Relaxed point defects in SbMg2N3 (Cmc21)

Each is one defect in a periodic cell, named by the atoms that it adds and removes. Nearby atoms may have rearranged, and its site needn't be the most stable one. Unless it was free, the lattice is the bulk crystal's, which may come from another functional.

One interstitial H atom (HMg8N12Sb4), relaxed in r2SCAN with the lattice free:
25
Lattice="-0.0063 -5.9067 -0.0396 -5.1094 8.8187 -5.3809 10.2878 0.0108 -0.0479" pbc="T T T"
Sb -5.057 4.82 -5.36
Mg -1.742 4.818 -5.416
Mg -3.396 7.825 -5.384
Mg 1.627 4.879 -5.298
N 0.012 1.946 -3.42
N 3.497 1.901 -3.376
N 6.802 1.855 -3.358
N -1.666 4.73 -3.322
N 1.646 4.797 -3.26
N 5.131 4.928 -3.335
Mg -1.734 0.807 -2.962
Sb 5.137 0.988 -2.76
Mg 1.758 0.9 -2.73
Mg 6.878 3.833 -2.701
Sb -0.005 3.878 -2.719
Mg 3.385 3.848 -2.638
H 8.274 1.901 -1.265
N -0.053 -2.079 -0.693
N 5.119 0.874 -0.684
N 8.579 1.085 -0.716
N 3.461 -1.988 -0.566
N 6.778 -1.996 -0.636
N 1.637 0.978 -0.642
Sb 5.129 -1.074 -0.064
Mg 8.486 -0.995 -0.052
